Relaxed structures from a DFT study of F on O's site next to a vacancy of Al in Al2O3 (R-3c)

They can include metastable forms and reference structures, such as a clean host or a free molecule. Learned potentials proposed many of the starting structures, and made any amorphous part.

A periodic cell (Al75FO113, net moment 2 μB), relaxed in HSE06:
189
Lattice="4.7529 10.9763 -4.3267 7.1293 -9.6043 -4.3267 -11.8822 -1.372 -4.3267" pbc="T T T"
O -0.73 -1.49 -11.89
O 1.649 0.109 -11.901
O -0.92 1.375 -11.889
Al 0.001 -0.002 -11.067
Al 0 -2.746 -10.58
Al -2.374 1.372 -10.584
Al 2.382 1.375 -10.573
O -1.647 -5.385 -9.737
O -3.831 -4.12 -9.737
O 0.919 -4.121 -9.739
O -1.645 -2.863 -9.74
O 3.099 -2.864 -9.733
O -4.03 -1.259 -9.72
O 0.728 -1.262 -9.736
O 5.456 -1.288 -9.692
O -1.46 -0.001 -9.725
O 3.285 -0.003 -9.731
O -4.021 1.258 -9.72
O 0.729 1.263 -9.74
O 5.472 1.253 -9.722
O -1.648 2.856 -9.73
O 3.103 2.864 -9.733
O -3.827 4.117 -9.734
O 0.919 4.127 -9.736
O -1.643 5.379 -9.737
Al -4.752 -5.496 -8.905
Al 0.003 -5.494 -8.885
Al -2.377 -1.384 -8.914
Al 2.381 -1.373 -8.894
Al 7.129 -1.351 -8.909
Al -4.749 2.747 -8.914
Al 0.007 2.749 -8.898
Al 4.77 2.735 -8.908
Al -2.374 6.861 -8.885
Al -4.753 -8.243 -8.412
Al -2.372 -4.123 -8.421
Al 2.375 -4.121 -8.411
Al -4.751 0.003 -8.409
Al 0.013 -0.002 -8.431
Al 4.761 0.008 -8.416
Al 9.495 0.005 -8.418
Al -2.374 4.118 -8.415
Al 2.385 4.122 -8.413
Al -4.752 8.226 -8.41
O -0.928 -9.6 -7.564
O -3.103 -8.339 -7.573
O -5.479 -6.751 -7.576
O -0.731 -6.739 -7.571
O -3.302 -5.484 -7.571
O 1.452 -5.473 -7.563
O -5.489 -4.239 -7.583
O -0.73 -4.223 -7.574
O 4.026 -4.235 -7.577
O -3.102 -2.631 -7.599
O 1.65 -2.632 -7.574
O 6.402 -2.636 -7.563
O -0.913 -1.37 -7.578
O 3.827 -1.369 -7.565
O 8.584 -1.372 -7.564
O 1.646 -0.11 -7.574
O 6.401 -0.114 -7.555
O -0.711 1.48 -7.582
O 4.023 1.485 -7.564
O 8.78 1.485 -7.555
O -3.304 2.739 -7.569
O 1.455 2.749 -7.574
O 6.206 2.746 -7.555
O -5.483 4.012 -7.583
O -0.73 4 -7.57
O 4.022 4.006 -7.563
O 8.78 4.006 -7.563
O -7.858 5.596 -7.574
O -3.107 5.592 -7.572
O 1.644 5.601 -7.574
O -5.677 6.858 -7.573
O -0.928 6.853 -7.571
O -3.118 8.108 -7.563
O 1.615 -8.261 -7.476
O -5.671 -1.356 -7.531
O -3.117 -0.103 -7.525
O -5.48 1.479 -7.545
Al -4.77 -2.776 -6.773
Al -7.152 1.398 -6.775
Al -2.325 1.393 -6.757
Al -7.129 -6.862 -6.734
Al -2.373 -6.857 -6.73
Al 2.374 -6.858 -6.707
Al 0.014 -2.755 -6.731
Al 4.751 -2.747 -6.742
Al 9.504 -2.742 -6.738
Al 2.375 1.373 -6.738
Al 7.128 1.372 -6.736
Al -4.751 5.503 -6.729
Al -0.003 5.491 -6.731
Al 4.753 5.49 -6.741
Al -2.38 9.603 -6.707
Al -4.757 -5.496 -6.261
Al 4.754 -5.495 -6.256
Al -7.166 -1.445 -6.286
Al -2.308 -1.362 -6.288
Al 2.375 -1.371 -6.255
Al 7.127 -1.374 -6.258
Al 4.749 2.746 -6.26
Al -9.509 2.751 -6.262
Al -4.797 2.797 -6.29
Al 7.131 6.858 -6.253
Al -0.001 -5.487 -6.24
Al 0.004 2.749 -6.246
Al -2.377 6.858 -6.24
Al 2.369 6.867 -6.248
F -3.839 1.457 -5.46
O 3.103 -8.109 -5.397
O 5.679 -6.864 -5.411
O 0.909 -6.823 -5.361
O -1.657 -5.587 -5.406
O 3.112 -5.591 -5.411
O 7.868 -5.604 -5.41
O -8.776 -4.01 -5.411
O -4.015 -3.967 -5.415
O 0.729 -3.997 -5.408
O 5.482 -4.007 -5.414
O -6.21 -2.746 -5.415
O -1.446 -2.739 -5.415
O 3.296 -2.746 -5.411
O -3.926 -1.683 -5.424
O -8.786 -1.496 -5.413
O 0.724 -1.475 -5.413
O 5.482 -1.48 -5.398
O -6.628 0.119 -5.425
O -1.682 0.13 -5.407
O 3.096 0.112 -5.416
O -8.558 1.344 -5.414
O 0.914 1.372 -5.409
O 5.676 1.376 -5.397
O -6.396 2.628 -5.414
O -1.664 2.611 -5.419
O 3.099 2.635 -5.41
O -4.031 4.218 -5.414
O 0.725 4.227 -5.409
O 5.48 4.226 -5.402
O -1.46 5.475 -5.408
O 3.295 5.491 -5.413
O 0.72 6.746 -5.406
O 5.48 6.749 -5.41
O 3.11 8.337 -5.405
O 0.93 9.605 -5.4
Al 4.736 -8.242 -4.58
Al -2.378 -4.101 -4.552
Al 2.376 -4.123 -4.568
Al -9.493 -0.006 -4.551
Al -0.005 0.002 -4.556
Al 4.741 0.009 -4.588
Al -2.377 4.094 -4.569
Al 2.37 4.12 -4.578
Al 4.748 8.235 -4.567
Al 2.379 -6.873 -4.089
Al 4.744 -2.754 -4.104
Al 0.002 -2.74 -4.085
Al 2.367 1.371 -4.095
Al -0.009 5.494 -4.087
Al 4.748 5.5 -4.104
Al -4.804 -2.67 -4.009
Al -2.394 1.304 -4.007
Al -7.041 1.375 -4.008
O 4.016 -1.269 -3.256
O 4.019 1.256 -3.272
O -3.107 2.843 -3.265
O 3.826 4.129 -3.255
O 1.657 -5.375 -3.237
O -0.921 -4.113 -3.248
O 3.835 -4.117 -3.246
O -3.108 -2.86 -3.238
O 1.65 -2.859 -3.248
O -5.538 -1.322 -3.158
O -0.715 -1.262 -3.242
O -3.211 -0.003 -3.162
O 1.46 -0.001 -3.246
O -0.711 1.259 -3.241
O 1.655 2.858 -3.244
O -0.918 4.109 -3.248
O 1.646 5.376 -3.249
Al -2.378 -1.367 -2.384
Al 2.357 -1.382 -2.403
Al 0.005 2.741 -2.401
Al -4.753 0.004 -2.128
Al 0.002 0 -1.911
O 0.924 -1.378 -1.081
O 0.741 1.485 -1.077
O -1.613 -0.117 -1.038

A periodic cell (Al75FO113, charge -1, net moment 1 μB), relaxed in HSE06:
189
Lattice="4.7529 10.9763 -4.3267 7.1293 -9.6043 -4.3267 -11.8822 -1.372 -4.3267" pbc="T T T"
O -0.727 -1.491 -11.89
O 1.649 0.107 -11.902
O -0.918 1.376 -11.889
Al 0 -0.002 -11.061
Al -0.002 -2.746 -10.577
Al -2.374 1.368 -10.58
Al 2.383 1.374 -10.575
O -1.643 -5.386 -9.741
O -3.829 -4.125 -9.746
O 0.92 -4.121 -9.737
O -1.643 -2.861 -9.742
O 3.1 -2.862 -9.73
O -4.027 -1.259 -9.723
O 0.729 -1.264 -9.734
O 5.452 -1.286 -9.681
O -1.455 -0.003 -9.729
O 3.283 -0.001 -9.728
O -4.025 1.26 -9.726
O 0.731 1.257 -9.739
O 5.47 1.257 -9.714
O -1.649 2.85 -9.728
O 3.107 2.86 -9.734
O -3.833 4.113 -9.733
O 0.922 4.103 -9.743
O -1.654 5.365 -9.737
Al -4.75 -5.488 -8.893
Al 0.002 -5.495 -8.882
Al -2.374 -1.382 -8.878
Al 2.38 -1.372 -8.89
Al 7.129 -1.35 -8.911
Al -4.749 2.741 -8.913
Al 0.008 2.743 -8.899
Al 4.77 2.738 -8.906
Al -2.351 6.866 -8.879
Al -4.751 -8.241 -8.413
Al -2.375 -4.121 -8.42
Al 2.372 -4.114 -8.406
Al -4.753 -0.011 -8.397
Al 0.003 -0.009 -8.422
Al 4.761 0.009 -8.413
Al 9.496 0.005 -8.417
Al -2.375 4.12 -8.416
Al 2.383 4.122 -8.417
Al -4.746 8.224 -8.412
O -0.926 -9.601 -7.565
O -3.1 -8.344 -7.576
O -5.48 -6.755 -7.575
O -0.727 -6.742 -7.572
O -3.294 -5.502 -7.59
O 1.454 -5.471 -7.561
O -5.48 -4.231 -7.58
O -0.731 -4.225 -7.573
O 4.026 -4.231 -7.576
O -3.094 -2.641 -7.614
O 1.64 -2.628 -7.57
O 6.403 -2.636 -7.565
O -5.695 -1.372 -7.567
O -0.927 -1.358 -7.566
O 3.823 -1.369 -7.562
O 8.586 -1.372 -7.565
O -3.111 -0.087 -7.555
O 1.643 -0.11 -7.572
O 6.402 -0.113 -7.554
O -0.708 1.485 -7.582
O 4.02 1.484 -7.561
O 8.781 1.487 -7.555
O -3.304 2.741 -7.569
O 1.457 2.748 -7.573
O 6.206 2.748 -7.554
O -5.484 4.014 -7.581
O -0.727 4.005 -7.573
O 4.022 4.005 -7.563
O 8.781 4.008 -7.562
O -7.857 5.596 -7.574
O -3.106 5.592 -7.568
O 1.648 5.594 -7.569
O -5.677 6.858 -7.571
O -0.925 6.877 -7.578
O -3.123 8.112 -7.554
O 1.616 -8.255 -7.472
O -5.482 1.48 -7.547
Al -7.153 1.394 -6.773
Al -2.326 1.382 -6.76
Al -0.007 5.515 -6.751
Al -7.127 -6.861 -6.731
Al -2.372 -6.859 -6.733
Al 2.375 -6.854 -6.703
Al -4.72 -2.754 -6.703
Al -0.019 -2.734 -6.727
Al 4.753 -2.743 -6.736
Al 9.505 -2.741 -6.734
Al 2.373 1.373 -6.736
Al 7.13 1.372 -6.728
Al -4.748 5.505 -6.726
Al 4.751 5.492 -6.742
Al -2.376 9.601 -6.704
Al -4.754 -5.497 -6.251
Al 4.755 -5.491 -6.255
Al -7.147 -1.452 -6.294
Al 2.37 -1.374 -6.251
Al 7.132 -1.373 -6.255
Al 4.748 2.745 -6.259
Al -9.51 2.751 -6.26
Al -4.795 2.797 -6.29
Al 2.37 6.87 -6.263
Al -0.003 -5.48 -6.238
Al -2.432 -1.368 -6.209
Al 0.002 2.758 -6.248
Al -2.368 6.867 -6.248
Al 7.133 6.86 -6.249
O -4.01 -1.599 -5.465
F -3.836 1.473 -5.455
O 3.101 -8.103 -5.39
O 5.678 -6.863 -5.412
O 0.909 -6.818 -5.359
O -1.655 -5.595 -5.408
O 3.112 -5.586 -5.409
O 7.864 -5.604 -5.412
O -4.029 -4.063 -5.427
O -8.774 -4.011 -5.405
O 0.728 -3.994 -5.405
O 5.483 -4.008 -5.412
O -6.231 -2.754 -5.418
O -1.45 -2.743 -5.41
O 3.296 -2.746 -5.41
O -8.782 -1.494 -5.416
O 0.72 -1.472 -5.409
O 5.479 -1.484 -5.409
O -6.616 0.113 -5.429
O -1.691 0.139 -5.399
O 3.096 0.112 -5.415
O -8.559 1.347 -5.416
O 0.912 1.375 -5.409
O 5.673 1.38 -5.402
O -6.394 2.627 -5.413
O -1.662 2.619 -5.423
O 3.097 2.637 -5.41
O -4.032 4.222 -5.413
O 0.725 4.231 -5.409
O 5.478 4.226 -5.401
O -1.459 5.48 -5.41
O 3.296 5.493 -5.412
O 0.723 6.75 -5.408
O 5.482 6.75 -5.408
O 3.113 8.336 -5.405
O 0.934 9.606 -5.393
Al 4.737 -8.242 -4.579
Al -2.416 -4.101 -4.575
Al 2.375 -4.116 -4.565
Al -9.49 -0.007 -4.554
Al -0.015 0.003 -4.561
Al 4.749 0.006 -4.584
Al -2.377 4.098 -4.571
Al 2.369 4.123 -4.579
Al 4.748 8.236 -4.565
Al 2.38 -6.87 -4.087
Al -0.012 -2.746 -4.088
Al 4.759 -2.75 -4.092
Al -4.756 -2.564 -4.101
Al 2.366 1.369 -4.095
Al -0.007 5.497 -4.096
Al 4.748 5.5 -4.104
Al -2.402 1.301 -4.01
Al -7.035 1.371 -4.01
O 4.006 -1.272 -3.26
O 4.014 1.26 -3.273
O -3.107 2.848 -3.264
O 3.827 4.128 -3.256
O 1.648 5.377 -3.25
O 1.657 -5.375 -3.234
O -0.921 -4.118 -3.247
O 3.834 -4.115 -3.244
O -3.1 -2.857 -3.244
O 1.645 -2.859 -3.246
O -0.717 -1.26 -3.24
O 1.457 0 -3.245
O -0.712 1.263 -3.24
O 1.654 2.858 -3.244
O -0.919 4.112 -3.249
O -5.54 -1.316 -3.135
O -3.204 0.012 -3.133
Al -2.38 -1.369 -2.386
Al 2.359 -1.381 -2.403
Al 0.003 2.743 -2.402
Al -4.754 0.005 -2.128
Al 0.002 0 -1.914
O 0.926 -1.378 -1.08
O 0.741 1.485 -1.079
O -1.607 -0.117 -1.03

A periodic cell (Al75FO113, charge -2), relaxed in HSE06:
189
Lattice="4.7529 10.9763 -4.3267 7.1293 -9.6043 -4.3267 -11.8822 -1.372 -4.3267" pbc="T T T"
O -0.913 1.334 -11.956
O -0.73 -1.488 -11.906
O 1.655 0.104 -11.895
Al -0.002 0.003 -11.062
Al -2.381 4.118 -10.851
Al -0.005 -2.744 -10.576
Al -2.377 1.371 -10.603
Al 2.357 1.37 -10.553
O -1.615 2.775 -9.851
O -3.827 -4.126 -9.751
O 0.916 -4.113 -9.752
O -1.457 -0.021 -9.756
O -3.92 4.125 -9.842
O -1.641 -5.377 -9.74
O -1.653 -2.86 -9.743
O 3.108 -2.844 -9.699
O -4.027 -1.263 -9.737
O 0.73 -1.263 -9.738
O 5.486 -1.247 -9.728
O 3.292 0 -9.721
O -4.018 1.266 -9.712
O 0.717 1.265 -9.734
O 5.473 1.261 -9.727
O 3.1 2.853 -9.73
O 0.912 4.121 -9.712
Al -4.77 -5.502 -8.898
Al 0.023 -5.469 -8.892
Al -2.375 -1.372 -8.9
Al 2.369 -1.391 -8.87
Al 7.132 -1.363 -8.892
Al -4.632 2.839 -8.881
Al -0.146 2.799 -8.89
Al 4.752 2.751 -8.882
Al -2.356 6.708 -8.886
Al -4.778 -8.216 -8.371
Al 2.536 -4.181 -8.418
Al -2.376 -4.121 -8.422
Al -4.757 0.027 -8.413
Al 0.008 0.015 -8.435
Al 4.747 0.003 -8.406
Al 9.505 0.011 -8.423
Al 2.356 4.098 -8.416
Al -4.727 8.22 -8.41
O -0.928 -9.6 -7.563
O -3.109 -8.347 -7.564
O -5.469 -6.736 -7.581
O -0.731 -6.745 -7.571
O -3.283 -5.49 -7.578
O 1.472 -5.495 -7.593
O -5.452 -4.2 -7.627
O -0.724 -4.226 -7.579
O 6.401 -2.652 -7.602
O -3.098 -2.633 -7.581
O 1.668 -2.643 -7.569
O -5.67 -1.364 -7.574
O -0.913 -1.373 -7.583
O 3.839 -1.355 -7.553
O 8.584 -1.372 -7.581
O -3.106 -0.121 -7.576
O 1.65 -0.112 -7.567
O 6.403 -0.113 -7.569
O -5.488 1.48 -7.552
O -0.722 1.469 -7.594
O 4.028 1.487 -7.563
O 8.772 1.471 -7.57
O 6.2 2.75 -7.556
O -5.497 4.007 -7.593
O 4.012 4.004 -7.569
O 8.784 3.994 -7.588
O -7.865 5.594 -7.584
O 1.659 5.605 -7.581
O -5.682 6.867 -7.574
O -0.91 6.877 -7.6
O -3.104 8.129 -7.551
O 4.028 -4.177 -7.457
O -3.298 2.746 -7.451
O 1.462 2.742 -7.549
O -0.73 3.999 -7.459
O -3.095 5.602 -7.448
Al 0.02 5.528 -6.78
Al -2.379 -6.86 -6.723
Al 2.364 -6.876 -6.71
Al 9.499 -2.753 -6.743
Al -4.756 -2.747 -6.741
Al 0.023 -2.744 -6.75
Al 4.754 -2.743 -6.71
Al -2.355 1.331 -6.734
Al -7.133 1.362 -6.728
Al 2.385 1.369 -6.73
Al 7.131 1.379 -6.721
Al -4.8 5.491 -6.733
Al 4.751 5.487 -6.733
Al -2.381 9.614 -6.728
Al -2.378 4.115 -6.491
Al -4.755 -5.484 -6.273
Al 0.006 -5.485 -6.254
Al 4.643 -5.483 -6.324
Al -2.372 -1.377 -6.254
Al 7.133 -1.376 -6.251
Al 2.389 6.876 -6.262
Al 7.122 6.856 -6.265
Al 2.374 -9.599 -6.246
Al -7.12 -1.389 -6.232
Al 2.38 -1.379 -6.243
Al -9.499 2.747 -6.246
Al -4.782 2.707 -6.242
Al 0.049 2.738 -6.249
Al 4.763 2.759 -6.23
Al -2.396 6.906 -6.241
O -6.348 -5.53 -5.518
O -1.646 2.643 -5.509
O -4.02 4.23 -5.518
O -1.434 5.487 -5.515
O 3.072 -8.143 -5.368
O 0.902 -6.865 -5.413
O 5.693 -6.835 -5.439
O -1.647 -5.6 -5.413
O 3.065 -5.603 -5.382
O 7.876 -5.613 -5.406
O -8.779 -4.016 -5.382
O -4.004 -3.994 -5.431
O 0.727 -3.994 -5.418
O 5.491 -4.026 -5.429
O -6.206 -2.753 -5.409
O -1.451 -2.742 -5.415
O 3.293 -2.714 -5.365
O -8.776 -1.486 -5.401
O -4.024 -1.479 -5.414
O 0.723 -1.473 -5.408
O 5.488 -1.485 -5.417
O -6.403 0.107 -5.397
O -1.65 0.111 -5.422
O 3.109 0.113 -5.4
O -8.59 1.365 -5.402
O -3.844 1.369 -5.373
O 0.931 1.365 -5.401
O 5.672 1.37 -5.403
O -6.417 2.629 -5.403
O 3.108 2.634 -5.393
O 0.74 4.227 -5.37
O 5.482 4.233 -5.402
O 3.288 5.491 -5.413
O 0.736 6.766 -5.429
O 5.457 6.762 -5.422
O 3.102 8.356 -5.417
O 0.918 9.605 -5.412
Al 4.746 -8.201 -4.582
Al -2.375 -4.113 -4.58
Al 2.381 -4.112 -4.555
Al -0.024 0.013 -4.57
Al 4.761 -0.011 -4.558
Al 2.378 4.123 -4.552
Al 4.75 8.231 -4.569
Al -9.507 -0.008 -4.548
Al -4.739 0.002 -4.548
Al -0.034 5.502 -4.186
Al 2.387 -6.846 -4.061
Al 4.751 -2.773 -4.069
Al -4.771 -2.74 -4.115
Al 0.001 -2.737 -4.099
Al -7.134 1.374 -4.082
Al 2.38 1.364 -4.084
Al -2.41 1.526 -4.091
Al 4.765 5.476 -4.107
O 1.599 -5.363 -3.284
O -0.927 -4.107 -3.252
O 3.816 -4.112 -3.25
O -3.108 -2.847 -3.258
O -0.734 -1.249 -3.251
O -0.727 1.298 -3.268
O 1.624 5.375 -3.254
O 1.633 -2.841 -3.238
O -5.482 -1.259 -3.241
O 4.033 -1.261 -3.234
O -3.3 0.019 -3.246
O 1.451 -0.002 -3.238
O -5.502 1.252 -3.23
O 4.023 1.255 -3.237
O 1.65 2.843 -3.228
F -0.78 4.112 -3.19
O 3.823 4.116 -3.241
O -3.133 2.81 -3.11
Al -2.392 -1.35 -2.423
Al 2.383 -1.378 -2.394
Al 0.049 2.677 -2.323
Al -0.004 -0.021 -1.926
O 0.921 -1.374 -1.081
O -1.658 -0.103 -1.098
O 0.735 1.458 -1.075

A periodic cell (Al75FO113, net moment 2 μB), relaxed in DD-r2SCAN (32.2% exact exchange):
189
Lattice="4.7188 10.8976 -4.2966 7.0782 -9.5354 -4.2966 -11.797 -1.3622 -4.2966" pbc="T T T"
O -0.724 -1.479 -11.808
O 1.637 0.11 -11.819
O -0.913 1.365 -11.806
Al 0.001 -0.001 -10.99
Al 0 -2.726 -10.507
Al -2.357 1.363 -10.51
Al 2.365 1.366 -10.502
O -1.635 -5.346 -9.667
O -3.805 -4.09 -9.666
O 0.911 -4.092 -9.671
O -1.633 -2.841 -9.671
O 3.076 -2.844 -9.664
O -4.001 -1.251 -9.652
O 0.724 -1.253 -9.669
O -1.449 0 -9.658
O 3.261 -0.002 -9.664
O -3.993 1.249 -9.651
O 5.433 1.245 -9.654
O 0.725 1.254 -9.672
O -1.636 2.834 -9.66
O 3.081 2.843 -9.665
O -3.802 4.087 -9.665
O 0.912 4.095 -9.667
O -1.632 5.34 -9.667
O 5.417 -1.28 -9.623
Al -2.359 -1.373 -8.853
Al -4.718 -5.457 -8.838
Al 0.002 -5.453 -8.821
Al 2.365 -1.363 -8.831
Al 7.077 -1.341 -8.845
Al -4.716 2.727 -8.849
Al 0.007 2.729 -8.834
Al 4.735 2.716 -8.844
Al -2.359 6.809 -8.82
Al -4.72 -8.183 -8.354
Al -2.356 -4.092 -8.362
Al 2.358 -4.091 -8.352
Al 0.015 0 -8.374
Al 4.727 0.008 -8.358
Al 9.427 0.004 -8.36
Al -2.358 4.087 -8.356
Al 2.367 4.092 -8.354
Al -4.717 8.169 -8.351
Al -4.717 0.001 -8.349
O -0.918 -9.53 -7.515
O -3.081 -8.278 -7.52
O -5.44 -6.704 -7.521
O -0.728 -6.688 -7.516
O -3.278 -5.444 -7.517
O 1.441 -5.433 -7.509
O -5.452 -4.21 -7.53
O -0.726 -4.191 -7.52
O 3.997 -4.204 -7.523
O -3.078 -2.61 -7.54
O 1.638 -2.613 -7.521
O 6.356 -2.618 -7.509
O -5.625 -1.352 -7.475
O -0.903 -1.359 -7.527
O 3.8 -1.359 -7.511
O 8.524 -1.363 -7.511
O -3.093 -0.099 -7.473
O 1.635 -0.109 -7.521
O 6.355 -0.113 -7.501
O -5.443 1.463 -7.486
O -0.705 1.469 -7.529
O 3.994 1.473 -7.51
O 8.716 1.473 -7.501
O -3.281 2.718 -7.514
O 1.446 2.729 -7.52
O 6.162 2.726 -7.501
O -5.446 3.982 -7.528
O -0.726 3.971 -7.516
O 3.992 3.978 -7.51
O 8.716 3.978 -7.509
O -3.086 5.55 -7.518
O -7.802 5.556 -7.52
O 1.63 5.56 -7.521
O -5.635 6.809 -7.52
O -0.923 6.8 -7.515
O -3.095 8.05 -7.51
O 1.603 -8.201 -7.426
Al -7.077 -6.813 -6.685
Al -2.358 -6.808 -6.681
Al 2.357 -6.809 -6.659
Al -4.731 -2.766 -6.721
Al 0.015 -2.735 -6.683
Al 4.716 -2.727 -6.694
Al 9.436 -2.725 -6.689
Al -7.107 1.391 -6.722
Al -2.308 1.385 -6.709
Al 2.359 1.364 -6.689
Al 7.077 1.362 -6.688
Al -0.003 5.449 -6.681
Al -4.719 5.462 -6.681
Al 4.717 5.451 -6.693
Al -2.362 9.535 -6.66
Al -2.282 -1.345 -6.252
Al -4.72 -5.454 -6.21
Al 4.719 -5.455 -6.212
Al -0.002 -5.447 -6.196
Al -7.111 -1.446 -6.25
Al 2.358 -1.361 -6.211
Al 7.077 -1.365 -6.215
Al -9.44 2.727 -6.211
Al 0.004 2.729 -6.202
Al 4.715 2.726 -6.215
Al -4.762 2.774 -6.244
Al -2.36 6.809 -6.195
Al 2.352 6.817 -6.206
Al 7.079 6.808 -6.209
O 3.08 -8.051 -5.358
O 5.636 -6.815 -5.372
O 7.809 -5.562 -5.37
O -1.645 -5.547 -5.368
O 3.089 -5.55 -5.372
O -8.712 -3.981 -5.373
O 0.721 -3.968 -5.369
O 5.442 -3.98 -5.376
O -3.991 -3.94 -5.381
O -6.163 -2.728 -5.375
O -1.442 -2.716 -5.377
O 3.271 -2.727 -5.373
O -3.896 -1.641 -5.38
O -8.716 -1.482 -5.376
O 0.717 -1.464 -5.375
O 5.443 -1.469 -5.36
O -6.554 0.102 -5.381
O -1.667 0.131 -5.37
O 3.075 0.11 -5.376
O -8.494 1.339 -5.38
F -3.81 1.444 -5.418
O 0.908 1.363 -5.37
O 5.634 1.366 -5.357
O -6.349 2.606 -5.372
O -1.653 2.594 -5.381
O 3.078 2.616 -5.369
O -4.002 4.186 -5.375
O 0.72 4.195 -5.37
O 5.441 4.194 -5.363
O -1.451 5.435 -5.369
O 3.27 5.451 -5.375
O 0.716 6.699 -5.368
O 5.441 6.701 -5.372
O 3.088 8.276 -5.368
O 0.923 9.536 -5.361
O 0.902 -6.774 -5.324
Al 4.707 0.007 -4.557
Al 4.702 -8.183 -4.547
Al -2.368 -4.073 -4.524
Al 2.357 -4.093 -4.534
Al -9.423 0 -4.523
Al -0.004 0.004 -4.522
Al -2.361 4.065 -4.535
Al 2.353 4.091 -4.541
Al 4.714 8.176 -4.534
Al 2.361 -6.823 -4.061
Al -0.001 -2.72 -4.056
Al 4.71 -2.737 -4.077
Al 2.352 1.361 -4.065
Al -0.008 5.454 -4.058
Al 4.713 5.461 -4.075
Al -4.774 -2.658 -3.977
Al -2.379 1.296 -3.981
Al -6.994 1.373 -3.976
O 1.643 -5.337 -3.214
O -0.916 -4.083 -3.226
O 3.807 -4.088 -3.222
O -3.088 -2.838 -3.219
O 1.636 -2.838 -3.225
O -0.711 -1.253 -3.218
O 3.987 -1.264 -3.234
O 1.45 -0.001 -3.222
O 3.994 1.245 -3.243
O -0.707 1.251 -3.218
O -3.086 2.823 -3.241
O 1.643 2.836 -3.22
O -0.912 4.079 -3.224
O 3.799 4.101 -3.232
O 1.634 5.338 -3.224
O -5.497 -1.317 -3.134
O -3.187 -0.001 -3.139
Al -2.362 -1.357 -2.367
Al 2.339 -1.373 -2.385
Al 0.004 2.722 -2.383
Al -4.719 0.003 -2.114
Al 0.001 0.001 -1.898
O 0.918 -1.367 -1.073
O 0.736 1.474 -1.07
O -1.601 -0.116 -1.031
